Relaxed structures from a DFT study of the aqueous cleavage of the Si-H bond of SiH(SiH3)2-H (a cluster model of silicon) by H3PO4; 3 further explicit waters

They can include metastable forms and fragments. Learned potentials proposed many of the starting structures.

The reactants' complex (17 H, 7 O, 1 P and 3 Si atoms, singlet), relaxed in B3LYP-D4 in a continuum of water:
28
pbc="F F F"
Si 0.454 -2.997 -1.72
Si -0.732 -2.324 0.191
Si 0.591 -2.449 2.125
H -1.28 -0.958 0.001
O 1.425 2.805 0.26
P 1.628 1.366 0.877
O 0.397 1.076 1.821
O 1.593 0.333 -0.305
O 2.889 1.275 1.64
O -0.026 0.773 -2.274
O -2.079 1.607 0.983
O -0.876 3.048 -0.995
H 1.696 -2.205 -1.897
H 0.83 -4.431 -1.592
H -0.381 -2.845 -2.943
H -1.89 -3.249 0.364
H -0.111 -1.861 3.296
H 1.893 -1.76 1.949
H 0.863 -3.882 2.424
H 0.561 2.968 -0.234
H -0.525 1.245 1.471
H 0.954 0.501 -1.081
H 0.456 0.921 -3.103
H -0.4 1.65 -2.026
H -2.563 0.819 0.683
H -2.634 2.006 1.672
H -1.243 3.906 -1.26
H -1.49 2.663 -0.325

The products' complex (17 H, 7 O, 1 P and 3 Si atoms, singlet), relaxed in B3LYP-D4 in a continuum of water:
28
pbc="F F F"
Si -1.559 -3.474 -0.192
Si 0.325 -2.506 -1.214
Si 2.28 -2.751 0.068
H 2.921 0.176 -2.193
O 0.025 -0.858 -1.496
P -0.259 0.396 -0.609
O -1.597 0.027 0.126
O 0.905 0.369 0.445
O -0.332 1.653 -1.398
O -0.829 3.712 0.359
O 1.059 2.485 1.914
O -2.647 1.982 1.448
H -2.802 -3.084 -0.906
H -1.655 -3.058 1.229
H -1.409 -4.952 -0.249
H 0.523 -3.058 -2.576
H 3.358 -1.866 -0.441
H 2.724 -4.167 -0.041
H 2.02 -2.445 1.497
H 2.863 0.768 -2.667
H -2.042 0.785 0.652
H 0.996 1.2 1.036
H -0.915 4.619 0.029
H -0.654 3.136 -0.424
H 0.449 3.097 1.434
H 1.933 2.905 1.873
H -3.563 2.161 1.185
H -2.119 2.747 1.11

A reactant or product on its own (9 H, 4 O, 1 P and 3 Si atoms, singlet), relaxed in B3LYP-D4 in a continuum of water:
17
pbc="F F F"
O -0.775 0.024 3.44
P -0.26 -0.276 2.094
O -0.581 -1.743 1.578
O 1.304 -0.187 1.894
O -0.778 0.712 1.005
Si -0.596 0.908 -0.679
Si -1.128 -1.109 -1.767
Si 1.591 1.649 -1.121
H -1.473 -2.071 1.79
H 1.843 -0.721 2.506
H -1.587 1.961 -1.006
H -0.041 -2.103 -1.585
H -1.275 -0.817 -3.217
H -2.403 -1.665 -1.248
H 1.978 2.71 -0.155
H 1.628 2.204 -2.499
H 2.553 0.523 -1.029
